Relaxed structures: Fm-3m CoSi2(111) on P63/mmc Ru(0001)

7 cells of CoSi2(111) on 13 of Ru(0001), with [1-32] along [7-5-20]; the film is strained by −2.0% and −2.0% in the plane and +1.7% along its normal. The learned potential PET-MAD placed the film on the substrate, for up to three pairs of terminations. DFT then relaxed up to 6 Å on each side of the interface, with the rest of the substrate held and the rest of the film rigid, and the same atoms of each slab alone.

The interface (28 Co, 78 Ru and 56 Si atoms), relaxed in r2SCAN+rVV10:
162
Lattice="-2.6992 9.3502 0 -6.7479 -7.0126 0 0 0 38.4" pbc="T T F"
Ru -6.747 -5.455 7.636
Ru -5.397 -3.118 7.636
Ru -6.747 -0.78 7.636
Ru -4.048 -0.78 7.636
Ru -1.349 -0.78 7.636
Ru -8.097 1.557 7.636
Ru -5.397 1.557 7.636
Ru -2.698 1.557 7.636
Ru -6.747 3.895 7.636
Ru -4.048 3.895 7.636
Ru -1.349 3.895 7.636
Ru -5.397 6.232 7.636
Ru -2.698 6.232 7.636
Ru -6.748 -3.896 9.688
Ru -4.049 -3.896 9.688
Ru -8.097 -1.558 9.688
Ru -5.398 -1.558 9.688
Ru -2.699 -1.558 9.688
Ru -6.748 0.78 9.688
Ru -4.049 0.78 9.688
Ru -1.349 0.78 9.688
Ru -8.097 3.117 9.688
Ru -5.398 3.117 9.688
Ru -2.699 3.117 9.688
Ru -4.049 5.455 9.688
Ru -2.699 7.792 9.688
Ru -6.749 -5.455 11.84
Ru -5.399 -3.118 11.84
Ru -6.749 -0.78 11.84
Ru -4.049 -0.78 11.84
Ru -1.35 -0.78 11.84
Ru -8.098 1.557 11.84
Ru -5.399 1.557 11.84
Ru -2.7 1.557 11.84
Ru -6.749 3.895 11.84
Ru -4.049 3.895 11.84
Ru -1.35 3.895 11.84
Ru -5.399 6.232 11.84
Ru -2.7 6.232 11.84
Ru -6.757 -3.878 13.983
Ru -4.046 -3.891 13.982
Ru -8.094 -1.551 13.983
Ru -5.405 -1.536 13.978
Ru -2.693 -1.539 13.984
Ru -6.738 0.788 13.972
Ru -4.041 0.794 13.98
Ru -1.359 0.793 13.99
Ru -8.098 3.144 13.973
Ru -5.386 3.141 13.992
Ru -2.705 3.13 14.003
Ru -4.052 5.455 13.984
Ru -2.709 7.802 13.976
Ru -8.091 1.569 16.04
Ru -6.777 -5.453 16.078
Ru -5.382 -3.093 16.064
Ru -6.76 -0.779 16.107
Ru -4.045 -0.786 16.075
Ru -1.349 -0.756 16.108
Ru -5.4 1.584 16.081
Ru -2.698 1.567 16.135
Ru -6.725 3.893 16.103
Ru -1.361 3.894 16.13
Ru -5.415 6.244 16.09
Ru -2.69 6.223 16.085
Ru -4.047 3.907 16.157
Ru -6.698 -3.861 18.118
Ru -4.107 0.756 18.126
Ru -6.747 0.852 18.126
Ru -8.154 3.103 18.11
Ru -2.628 7.759 18.115
Ru -4.021 -3.891 18.162
Ru -8.142 -1.554 18.237
Ru -5.397 -1.58 18.175
Ru -2.727 -1.522 18.205
Ru -4.067 5.57 18.187
Ru -1.281 0.823 18.258
Ru -5.393 3.102 18.308
Ru -2.667 3.078 18.377
Si -4.048 -2.444 20.107
Si -0.898 -0.812 20.099
Si -7.081 -0.452 20.079
Si -6.979 3.228 20.132
Si -7.54 -4.209 20.226
Si -3.565 4.615 20.197
Si -3.722 1.344 20.294
Co -6.223 -2.405 20.647
Co -2.537 6.596 20.584
Co -6.411 -6.069 20.734
Co -5.935 1.339 20.688
Co -5.743 4.969 20.681
Co -2.932 -0.694 20.873
Co -2.685 2.969 21.209
Si -5.211 -4.269 21.612
Si -5.057 -0.61 21.647
Si -8.116 1.381 21.597
Si -4.629 6.748 21.65
Si -4.866 3.091 21.727
Si -1.522 4.805 21.694
Si -1.719 1.021 21.766
Si -6.362 -6.062 23.116
Si -6.174 -2.392 23.089
Si -5.984 1.289 23.098
Si -5.794 4.969 23.102
Si -2.522 6.634 23.078
Si -2.905 -0.721 23.179
Si -2.7 2.95 23.381
Co -5.213 -4.276 23.887
Co -5.049 -0.614 23.911
Co -8.108 1.383 23.874
Co -4.631 6.729 23.912
Co -1.719 1.033 24.008
Co -4.876 3.073 23.974
Co -1.531 4.785 23.952
Si -7.31 -4.153 24.773
Si -4.059 -2.499 24.765
Si -7.14 -0.471 24.79
Si -3.89 1.152 24.771
Si -6.99 3.173 24.771
Si -3.677 4.861 24.777
Si -3.458 8.487 24.773
Si -5.214 -4.293 26.255
Si -5.021 -0.62 26.255
Si -1.743 1.05 26.255
Si -8.106 1.384 26.255
Si -4.828 3.053 26.255
Si -1.551 4.723 26.255
Si -4.635 6.726 26.255
Co -7.335 -4.184 27.069
Co -4.058 -2.515 27.069
Co -7.142 -0.511 27.069
Co -3.865 1.159 27.069
Co -6.95 3.162 27.069
Co -3.672 4.832 27.069
Co -3.479 8.505 27.069
Si -6.371 -6.075 27.882
Si -6.178 -2.402 27.882
Si -2.901 -0.732 27.882
Si -5.985 1.272 27.882
Si -2.708 2.941 27.882
Si -5.793 4.945 27.882
Si -2.515 6.614 27.882
Si -7.335 -4.182 29.365
Si -4.058 -2.512 29.365
Si -7.143 -0.508 29.365
Si -3.865 1.161 29.365
Si -6.95 3.165 29.365
Si -3.672 4.835 29.365
Si -3.479 8.508 29.365
Co -6.371 -6.075 30.193
Co -6.178 -2.401 30.193
Co -2.9 -0.732 30.193
Co -5.985 1.272 30.193
Co -2.708 2.942 30.193
Co -5.792 4.945 30.193
Co -2.515 6.615 30.193
Si -5.217 -4.293 30.844
Si -5.024 -0.62 30.844
Si -1.746 1.05 30.844
Si -8.109 1.384 30.844
Si -4.831 3.053 30.844
Si -1.554 4.723 30.844
Si -4.638 6.727 30.844

The strained slab of Fm-3m CoSi2(111) alone (28 Co and 56 Si atoms), relaxed in r2SCAN+rVV10:
84
Lattice="-2.6992 9.3502 0 -6.7479 -7.0126 0 0 0 24" pbc="T T F"
Si -7.345 -4.116 6.629
Si -4.067 -2.446 6.629
Si -0.789 -0.776 6.629
Si -7.152 -0.443 6.629
Si -3.874 1.227 6.629
Si -6.959 3.231 6.629
Si -3.682 4.9 6.629
Co -6.384 -6.011 7.331
Co -6.192 -2.338 7.331
Co -2.914 -0.668 7.331
Co -5.999 1.336 7.331
Co -2.721 3.005 7.331
Co -5.806 5.009 7.331
Co -2.528 6.678 7.331
Si -5.232 -4.234 8.143
Si -5.039 -0.561 8.143
Si -1.762 1.109 8.143
Si -8.124 1.443 8.143
Si -4.847 3.112 8.143
Si -1.569 4.782 8.143
Si -4.654 6.786 8.143
Si -6.378 -6.022 9.635
Si -6.186 -2.348 9.635
Si -2.908 -0.679 9.635
Si -5.993 1.325 9.635
Si -2.715 2.994 9.635
Si -5.8 4.998 9.635
Si -2.522 6.668 9.635
Co -5.229 -4.244 10.444
Co -5.036 -0.57 10.444
Co -1.759 1.099 10.444
Co -8.121 1.433 10.444
Co -4.844 3.103 10.444
Co -1.566 4.772 10.444
Co -4.651 6.776 10.444
Si -7.35 -4.135 11.24
Si -4.072 -2.465 11.24
Si -0.795 -0.795 11.24
Si -7.157 -0.461 11.24
Si -3.88 1.208 11.24
Si -6.964 3.212 11.24
Si -3.687 4.881 11.24
Si -5.223 -4.254 12.741
Si -5.03 -0.581 12.741
Si -1.752 1.089 12.741
Si -8.115 1.423 12.741
Si -4.837 3.092 12.741
Si -1.56 4.762 12.741
Si -4.644 6.766 12.741
Co -7.344 -4.145 13.555
Co -4.067 -2.475 13.555
Co -0.789 -0.806 13.555
Co -7.151 -0.472 13.555
Co -3.874 1.198 13.555
Co -6.959 3.201 13.555
Co -3.681 4.871 13.555
Si -6.38 -6.036 14.367
Si -6.187 -2.362 14.367
Si -2.909 -0.693 14.367
Si -5.994 1.311 14.367
Si -2.717 2.98 14.367
Si -5.801 4.984 14.367
Si -2.524 6.654 14.367
Si -7.344 -4.142 15.85
Si -4.067 -2.473 15.85
Si -0.789 -0.803 15.85
Si -7.152 -0.469 15.85
Si -3.874 1.201 15.85
Si -6.959 3.204 15.85
Si -3.681 4.874 15.85
Co -6.38 -6.036 16.679
Co -6.187 -2.362 16.679
Co -2.909 -0.693 16.679
Co -5.994 1.311 16.679
Co -2.717 2.981 16.679
Co -5.801 4.984 16.679
Co -2.524 6.654 16.679
Si -5.226 -4.254 17.33
Si -5.033 -0.581 17.33
Si -1.755 1.089 17.33
Si -8.118 1.423 17.33
Si -4.84 3.092 17.33
Si -1.563 4.762 17.33
Si -4.647 6.766 17.33
